Relaxed structures: P63/mmc InSe(0001) on Fd-3m C(110)

5 cells of InSe(0001) on 8 of C(110), with [1-100] along [001]; the film is strained by +2.1% and +0.0% in the plane and −0.6% along its normal. The learned potential PET-MAD placed the film on the substrate, for up to three pairs of terminations. DFT then relaxed up to 6 Å on each side of the interface, with the rest of the substrate held and the rest of the film rigid, and the same atoms of each slab alone.

The strained slab of P63/mmc InSe(0001) alone (30 In and 30 Se atoms), relaxed in r2SCAN+rVV10:
60
Lattice="0 7.1176 0 -10.0658 -3.5588 0 0 0 35.84" pbc="T T F"
Se -9.823 0.423 6.866
Se -5.796 0.423 6.866
Se -1.77 0.425 6.866
Se -7.811 3.982 6.866
Se -3.785 3.983 6.866
In -7.81 -0.778 8.114
In -3.784 -0.778 8.114
In -9.824 2.78 8.114
In -5.798 2.78 8.114
In -1.772 2.782 8.114
In -7.816 -0.788 10.911
In -3.789 -0.788 10.911
In -9.829 2.771 10.911
In -5.803 2.771 10.911
In -1.776 2.771 10.91
Se -9.829 0.416 12.154
Se -5.803 0.416 12.154
Se -1.777 0.416 12.154
Se -7.816 3.975 12.154
Se -3.79 3.975 12.154
Se -7.817 -0.793 15.277
Se -3.791 -0.793 15.277
Se -9.83 2.765 15.277
Se -5.804 2.765 15.277
Se -1.778 2.765 15.277
In -9.83 0.41 16.521
In -5.804 0.41 16.521
In -1.778 0.41 16.521
In -7.817 3.968 16.521
In -3.791 3.969 16.521
In -9.829 0.409 19.316
In -5.802 0.409 19.316
In -1.776 0.409 19.316
In -7.815 3.968 19.316
In -3.789 3.968 19.316
Se -7.815 -0.794 20.561
Se -3.789 -0.794 20.561
Se -9.828 2.765 20.561
Se -5.802 2.765 20.561
Se -1.776 2.765 20.561
Se -9.831 0.416 23.684
Se -5.805 0.416 23.684
Se -1.778 0.416 23.684
Se -7.818 3.975 23.684
Se -3.792 3.975 23.684
In -7.818 -0.787 24.929
In -3.791 -0.787 24.929
In -9.831 2.772 24.929
In -5.804 2.772 24.929
In -1.778 2.772 24.929
In -7.812 -0.776 27.729
In -3.785 -0.776 27.729
In -9.825 2.783 27.729
In -5.799 2.783 27.729
In -1.772 2.783 27.729
Se -9.825 0.424 28.974
Se -5.798 0.424 28.974
Se -1.772 0.424 28.974
Se -7.811 3.983 28.974
Se -3.785 3.983 28.974
